Relaxed structures from a DFT study of a C vacancy near the interface of SiO2 on the polar faces of 4H-SiC

They can include metastable forms and reference structures, such as a clean host or a free molecule. Learned potentials proposed many of the starting structures, and made any amorphous part.

A periodic cell (C181H16O126Si240, charge -2), relaxed in HSE06:
563
Lattice="10.6704 11.089 0 -11.524 11.089 0 -0.8096 0.6209 25.9901" pbc="T T T"
C 4.001 4.678 0.545
C 3.636 15.742 0.509
C -7.928 7.639 0.642
C -4.936 6.885 0.714
C -2.787 9.046 0.707
C 8.27 9.043 0.74
C 2.376 10.556 0.684
C -6.598 12.745 0.67
C 4.523 12.754 0.653
C 0.531 16.4 0.739
C 1.878 2.373 0.792
C -1.095 3.037 0.814
C -4.059 3.906 0.799
C 0.899 5.236 0.772
C -1.921 6.073 0.822
C 6.064 6.92 0.79
C 0.281 8.245 0.763
C -5.78 9.832 0.799
C 5.362 9.886 0.82
C -8.776 10.567 0.781
C -0.649 11.206 0.767
C 10.423 11.2 0.796
C -3.563 12.16 0.753
C 7.543 12.152 0.764
C 1.464 13.474 0.774
C -1.521 14.157 0.807
C -4.526 15.018 0.804
C -2.37 17.186 0.824
C -0.244 19.385 0.83
Si 2.309 8.463 1.014
Si 2.635 5.938 1.246
Si 3.205 13.993 1.235
Si 2.322 16.95 1.176
Si -5.354 5.145 1.301
Si -6.215 8.101 1.344
Si -4.038 10.336 1.281
Si 7.048 10.354 1.307
Si 4.03 11.054 1.341
Si -7.919 14.027 1.258
Si -5.846 16.262 1.326
Si 0.587 3.557 1.415
Si -2.354 4.329 1.408
Si -0.213 6.593 1.434
Si -3.227 7.339 1.353
Si 4.757 8.22 1.441
Si -1.011 9.467 1.353
Si -7.056 11.061 1.375
Si 1.093 11.7 1.353
Si -10.065 11.751 1.405
Si -4.936 13.291 1.369
Si 6.173 13.278 1.366
Si 0.182 14.665 1.392
Si -2.809 15.429 1.4
Si -3.729 18.434 1.38
Si 1.468 19.916 1.36
Si -1.548 20.589 1.403
Si -1.872 12.45 1.5
Si 9.204 12.457 1.524
Si -0.671 17.682 1.455
C 2.327 16.936 3.131
C 2.748 5.816 3.212
C -3.212 7.326 3.239
C -6.214 8.078 3.227
C 1.956 8.761 3.213
C -1.066 9.513 3.245
C -4.048 10.316 3.199
C 7.047 10.32 3.227
C 4.041 11.036 3.242
C 1.065 11.74 3.247
C -7.904 13.986 3.188
C 3.201 13.992 3.167
C -5.806 16.207 3.229
C 5.306 16.209 3.203
C 1.483 19.897 3.248
C 0.622 3.601 3.294
C -2.356 4.358 3.281
C -0.21 6.569 3.299
C 4.911 8.091 3.32
C -7.055 11.039 3.255
C -10.052 11.755 3.285
C -1.911 12.476 3.335
C -4.929 13.249 3.254
C 6.171 13.245 3.254
C 0.197 14.695 3.271
C -2.791 15.453 3.275
C -0.646 17.661 3.306
C -3.646 18.414 3.263
C -1.521 20.611 3.285
C 9.18 12.477 3.359
Si -4.493 8.576 3.834
Si 0.682 9.977 3.824
Si 2.769 12.257 3.845
Si 4.887 14.479 3.844
Si 1.92 15.212 3.818
Si 4.026 17.434 3.824
Si 0.213 1.897 3.94
Si 2.345 4.125 3.853
Si -0.641 4.851 3.898
Si -3.65 5.601 3.854
Si 4.439 6.356 3.852
Si 1.519 7.087 3.854
Si -1.492 7.805 3.878
Si 6.599 8.579 3.874
Si -7.484 9.311 3.87
Si 3.594 9.298 3.871
Si -2.34 10.74 3.883
Si 8.728 10.754 3.92
Si -5.341 11.522 3.864
Si 5.739 11.516 3.865
Si -8.333 12.272 3.867
Si -0.194 12.964 3.905
Si -3.218 13.722 3.889
Si 7.874 13.725 3.9
Si -6.218 14.485 3.858
Si -1.077 15.929 3.894
Si -4.095 16.69 3.866
Si 1.073 18.161 3.855
Si -1.944 18.892 3.902
Si 0.194 21.115 3.894
C -3.651 5.598 5.75
C -4.502 8.567 5.737
C 4.89 14.473 5.748
C 1.922 15.216 5.734
C 4.031 17.434 5.731
C 0.204 1.894 5.815
C 2.345 4.112 5.767
C -0.65 4.848 5.783
C 4.456 6.345 5.761
C 1.495 7.068 5.769
C -1.506 7.807 5.77
C 6.608 8.572 5.774
C -7.485 9.305 5.766
C 3.615 9.313 5.785
C 0.634 10.024 5.757
C -2.362 10.751 5.772
C 8.731 10.756 5.801
C -5.347 11.506 5.759
C 5.747 11.508 5.766
C -8.334 12.259 5.772
C 2.765 12.264 5.759
C -0.216 12.982 5.788
C -3.221 13.72 5.773
C 7.874 13.722 5.783
C -6.209 14.47 5.761
C -1.077 15.936 5.776
C -4.08 16.686 5.762
C 1.072 18.162 5.753
C -1.933 18.895 5.786
C 0.199 21.117 5.789
Si 0.644 3.628 6.391
Si -2.363 4.363 6.373
Si 2.762 5.843 6.39
Si -0.207 6.58 6.371
Si -3.222 7.33 6.355
Si -6.205 8.068 6.366
Si 4.889 8.075 6.377
Si -9.184 8.797 6.39
Si 1.915 8.796 6.381
Si -1.067 9.531 6.381
Si -4.07 10.278 6.387
Si 7.02 10.281 6.408
Si -7.053 11.027 6.39
Si 4.04 11.025 6.392
Si 1.064 11.746 6.385
Si -10.037 11.757 6.41
Si -1.934 12.48 6.372
Si 9.156 12.485 6.394
Si -4.933 13.228 6.376
Si 6.162 13.226 6.377
Si -7.908 13.98 6.399
Si 3.19 13.979 6.38
Si 0.219 14.712 6.371
Si -2.794 15.45 6.372
Si -5.795 16.204 6.37
Si 5.308 16.201 6.356
Si 2.341 16.931 6.379
Si -0.638 17.665 6.371
Si -3.654 18.418 6.375
Si -1.509 20.62 6.407
C -5.367 5.114 8.243
C -3.231 7.334 8.236
C 0.646 3.628 8.272
C -2.363 4.359 8.256
C 2.763 5.84 8.294
C -0.21 6.582 8.253
C -6.206 8.065 8.265
C 4.892 8.066 8.28
C -9.185 8.797 8.283
C 1.911 8.797 8.285
C -1.078 9.535 8.276
C -4.076 10.28 8.283
C 7.019 10.285 8.302
C -7.057 11.021 8.29
C 4.04 11.026 8.295
C -10.04 11.759 8.302
C 1.059 11.758 8.286
C -1.94 12.479 8.251
C 9.153 12.482 8.268
C -4.937 13.215 8.263
C 6.158 13.218 8.265
C -7.904 13.972 8.299
C 3.191 13.976 8.285
C 0.224 14.715 8.255
C -2.788 15.445 8.255
C -5.793 16.201 8.256
C 2.337 16.931 8.28
C -0.633 17.67 8.25
C -3.656 18.42 8.252
C -1.508 20.624 8.293
Si -1.93 6.116 8.822
Si -1.478 14.192 8.841
Si -4.528 14.946 8.836
Si 6.568 14.948 8.833
Si -2.356 17.203 8.826
Si -1.054 3.107 8.853
Si 1.056 5.348 8.913
Si -4.927 6.832 8.882
Si -7.903 7.565 8.912
Si 3.192 7.567 8.916
Si 0.205 8.301 8.895
Si -2.792 9.047 8.892
Si -5.782 9.784 8.915
Si 5.311 9.786 8.925
Si -8.76 10.523 8.915
Si 2.336 10.521 8.911
Si -11.758 11.267 8.911
Si -0.656 11.264 8.896
Si -3.642 12.007 8.908
Si 7.45 12.01 8.92
Si -6.635 12.74 8.941
Si 4.459 12.742 8.938
Si -9.61 13.491 8.928
Si 1.488 13.486 8.915
Si -7.487 15.698 8.922
Si 3.611 15.697 8.912
Si 0.631 16.433 8.905
Si -5.357 17.922 8.893
Si -0.224 19.389 8.901
Si -3.225 20.136 8.907
C -1.042 3.093 10.714
C -1.933 6.12 10.672
C -1.467 14.181 10.704
C -4.537 14.935 10.688
C 6.558 14.937 10.686
C -2.357 17.208 10.675
C 1.054 5.342 10.824
C -4.929 6.83 10.781
C -7.902 7.567 10.819
C 3.196 7.567 10.826
C 0.196 8.294 10.79
C -2.798 9.045 10.791
C -5.785 9.783 10.822
C 5.312 9.785 10.831
C -8.766 10.524 10.805
C 2.33 10.524 10.803
C -11.763 11.274 10.804
C -0.664 11.273 10.792
C -3.641 12.011 10.821
C 7.454 12.013 10.832
C -9.613 13.498 10.835
C 1.484 13.497 10.825
C -7.482 15.697 10.83
C 3.614 15.698 10.821
C 0.628 16.43 10.817
C -5.355 17.919 10.791
C -0.23 19.383 10.792
C -3.226 20.134 10.803
C -6.64 12.738 10.871
C 4.456 12.741 10.87
Si -2.363 4.355 11.088
Si -2.788 15.441 11.087
Si -5.324 5.093 11.382
Si -0.256 6.561 11.391
Si -3.213 7.299 11.378
Si -9.198 8.799 11.414
Si 1.899 8.799 11.413
Si -1.08 9.542 11.385
Si -4.074 10.28 11.43
Si 7.021 10.281 11.44
Si -10.049 11.764 11.406
Si 1.048 11.764 11.4
Si -1.933 12.513 11.444
Si -4.914 13.252 11.447
Si 6.18 13.254 11.449
Si 0.18 14.708 11.448
Si -5.749 16.181 11.387
Si 2.34 16.931 11.447
Si -0.681 17.648 11.393
Si -3.639 18.387 11.386
Si -1.508 20.631 11.394
Si -1.508 1.426 11.454
Si 0.605 3.622 11.456
Si 2.767 5.844 11.452
Si -6.194 8.06 11.456
Si 4.903 8.06 11.463
Si -7.072 10.997 11.476
Si 4.023 10.999 11.477
Si -7.92 13.99 11.5
Si 3.175 13.99 11.494
C -2.358 4.337 12.812
C -2.783 15.425 12.811
C -5.28 5.081 13.264
C -0.285 6.53 13.293
C -3.197 7.268 13.273
C -9.22 8.795 13.289
C 1.878 8.795 13.289
C -1.081 9.557 13.256
C -4.077 10.279 13.319
C 7.02 10.279 13.329
C -10.047 11.765 13.264
C 1.049 11.766 13.259
C -5.704 16.169 13.269
C -0.711 17.618 13.294
C -3.621 18.356 13.283
C -1.507 20.645 13.264
C -1.514 1.452 13.432
C 0.564 3.625 13.409
C 2.785 5.858 13.358
C -6.18 8.054 13.399
C 4.92 8.054 13.407
C -7.077 10.978 13.401
C 4.018 10.98 13.401
C -1.94 12.54 13.423
C -4.901 13.265 13.381
C 6.194 13.267 13.383
C 0.137 14.712 13.403
C 2.358 16.946 13.353
C -7.94 14.009 13.464
C 3.154 14.011 13.458
Si -0.904 4.792 13.839
Si -3.459 5.436 13.784
Si -1.502 7.813 13.833
Si -1.329 15.879 13.838
Si -3.884 16.523 13.787
Si -1.927 18.901 13.843
Si -2.742 2.881 13.871
Si -6.543 6.297 13.914
Si 4.556 6.297 13.918
Si 1.42 7.071 13.889
Si -4.435 8.525 13.945
Si -10.479 10.045 13.88
Si 0.617 10.045 13.875
Si -2.368 10.773 13.917
Si 8.729 10.774 13.927
Si -3.166 13.968 13.867
Si 0.995 18.159 13.887
Si 0.225 1.873 13.989
Si 2.246 4.196 14.039
Si 6.665 8.524 13.957
Si -7.544 9.214 14.027
Si 3.554 9.214 14.029
Si -5.354 11.517 13.959
Si 5.74 11.518 13.963
Si -8.362 12.235 13.959
Si 2.732 12.235 13.956
Si -0.203 12.96 13.986
Si -6.174 14.503 13.958
Si 4.92 14.503 13.954
Si 1.817 15.284 14.034
C -2.378 4.408 15.128
C -2.801 15.492 15.127
H 1.258 7.143 15.336
H 0.835 18.231 15.334
O -6.31 6.162 15.545
O 4.791 6.16 15.547
O -1.563 7.942 15.463
O -10.429 10.213 15.525
O 0.666 10.213 15.52
O -2.367 10.51 15.548
O -1.983 19.031 15.474
O -4.113 8.559 15.575
O 6.993 8.558 15.588
O -7.782 8.937 15.645
O 3.318 8.94 15.647
O 8.736 10.51 15.558
O -5.464 11.528 15.577
O 5.626 11.528 15.579
O -8.572 12.112 15.589
O 2.52 12.117 15.586
O -0.005 12.743 15.648
O -6.013 14.718 15.589
O 5.076 14.718 15.586
O 0.429 1.657 15.65
O 1.987 4.484 15.655
O 1.554 15.574 15.651
Si -2.618 8.999 16.106
Si -3.037 20.089 16.121
H -2.396 4.449 16.213
Si -9.997 11.631 16.214
Si 1.097 11.63 16.211
H -2.818 15.532 16.212
Si -6.345 16.002 16.514
Si 4.745 16.001 16.511
H -0.711 1.772 17.069
Si 2.392 5.134 17.091
O 2.434 6.749 17.083
Si -8.049 8.248 17.103
Si 3.068 8.245 17.106
Si -5.318 11.842 17.139
Si 5.777 11.836 17.142
H -1.142 12.847 17.089
Si 1.958 16.223 17.087
O 1.999 17.838 17.081
O -4.084 12.864 17.316
O 7.008 12.86 17.318
O -7.653 15.66 17.398
O 3.438 15.661 17.394
O -4.845 5.27 17.65
O -2.369 8.935 17.671
O 4.445 12.548 17.739
O -6.649 12.561 17.731
O -5.265 16.366 17.652
O -2.78 20.034 17.689
O -6.602 8.201 17.802
O 4.529 8.179 17.779
O -9.877 11.494 17.815
O 1.218 11.488 17.81
O -1.093 1.549 17.926
O -5.056 10.411 17.863
O 6.051 10.405 17.86
O -1.524 12.636 17.949
O -9.054 9.092 18.05
O 2.074 9.095 18.059
O 1.498 4.59 18.321
O 1.067 15.682 18.321
Si 8.168 13.24 18.376
Si -2.934 13.253 18.381
O -2.407 3.773 18.5
O -2.821 14.875 18.494
Si -5.547 9.073 18.638
Si 5.557 9.069 18.635
O -2.175 6.472 18.701
O -2.597 17.57 18.699
Si -2.745 7.977 18.909
Si -9.631 10.32 18.935
Si 1.458 10.313 18.933
Si -3.147 19.078 18.934
O -4.355 8.05 19.003
O -4.756 19.172 19.047
Si -6.991 13.309 19.132
Si 4.102 13.298 19.139
Si -5.242 5.028 19.243
Si -5.662 16.127 19.246
O -8.552 13.693 19.262
O 2.544 13.698 19.262
O -6.064 14.577 19.409
O 5.034 14.564 19.408
Si -2.425 5.065 19.479
Si -2.843 16.163 19.478
Si 1.868 3.709 19.648
O 0.033 10.015 19.619
Si 1.443 14.804 19.647
H -6.707 17.029 19.718
H 4.377 17.013 19.713
O -0.369 21.12 19.657
O 7.744 12.532 19.765
O -3.383 12.576 19.776
O 4.819 9.548 19.969
O -6.232 9.559 20.003
O -3.9 5.222 20.124
O -8.586 10.648 20.149
O -4.317 16.312 20.126
O 0.506 3.003 20.163
O -2.117 8.618 20.227
O 2.481 10.651 20.162
O 0.087 14.103 20.179
O 4.497 12.242 20.28
O -6.578 12.252 20.269
O -2.472 19.672 20.258
O -1.335 4.836 20.635
O -1.747 15.946 20.634
Si -7.042 10.77 20.677
Si 4.032 10.754 20.678
Si -1.053 9.695 20.777
Si -1.437 20.772 20.82
O 2.42 4.639 20.876
O 1.998 15.746 20.87
Si -0.531 3.584 21.281
O -1.881 10.992 21.269
O 9.229 10.962 21.308
Si 8.232 12.241 21.274
Si -2.876 12.269 21.276
Si -0.951 14.692 21.289
O -1.567 2.444 21.72
O 0.977 6.647 21.695
O -1.998 13.56 21.723
O 0.632 17.78 21.778
O -0.313 8.982 22.008
O -0.656 20.098 22.064
Si 1.619 5.235 22.17
O -6.585 10.705 22.227
O 4.546 10.657 22.205
O 6.905 12.032 22.183
O -4.199 12.052 22.2
Si 1.229 16.326 22.185
O 0.397 4.181 22.475
O -0.021 15.305 22.481
Si 0.146 7.612 22.706
Si -0.224 18.725 22.777
Si 5.616 11.536 23.065
Si -5.489 11.565 23.083
O -1.156 6.76 23.207
O -1.553 17.897 23.229
O 2.473 5.485 23.508
O 2.118 16.553 23.513
O -6.329 12.705 23.827
O 4.768 12.665 23.805
O 1.133 7.954 23.904
O 0.737 19.016 24.049
O -2.269 4.448 24.133
O 2.31 10.273 24.051
O -2.728 15.594 24.143
O -1.368 2.014 24.344
O -6.023 6.052 24.31
O -7.157 8.236 24.292
O -4.424 8.298 24.292
O -2.389 10.426 24.334
O -4.932 10.7 24.313
O 6.188 10.706 24.304
O -0.009 11.379 24.299
O -1.823 13.159 24.333
O 3.81 14.839 24.255
O -7.42 14.85 24.285
O -6.571 17.197 24.342
O 6.555 8.291 24.371
O -8.733 10.142 24.35
O -11.106 11.261 24.366
O -8.905 12.7 24.395
O 2.187 12.818 24.353
O -2.819 21.444 24.384
Si -1.516 5.872 24.503
O 3.76 8.289 24.511
Si -1.956 17.001 24.509
Si 3.28 16.284 24.621
Si 3.602 5.231 24.654
Si -5.773 7.561 24.84
Si -8.655 8.592 24.788
Si 2.215 8.801 24.778
Si 1.512 11.42 24.846
Si -7.457 13.343 24.777
Si 3.667 13.338 24.758
Si 5.166 7.608 24.933
Si -3.771 9.716 24.85
Si 7.282 9.686 24.884
Si -9.605 11.349 24.933
Si 9.617 11.62 24.926
Si -1.462 11.674 24.899
Si -2.31 3.118 25.084
Si -2.76 14.246 25.08
O -0.113 5.681 25.323
O -0.544 16.783 25.316
O -2.582 6.737 25.373
O 7.003 13.244 25.372
O -4.117 13.28 25.367
O -2.978 17.911 25.381
H 0.982 3.011 25.688
H -4.835 4.508 25.695
H -0.665 8.786 25.666
H 4.491 10.447 25.721
H -6.624 10.463 25.697
H 0.583 14.11 25.669
H -5.314 15.63 25.699
H -1.082 19.963 25.726
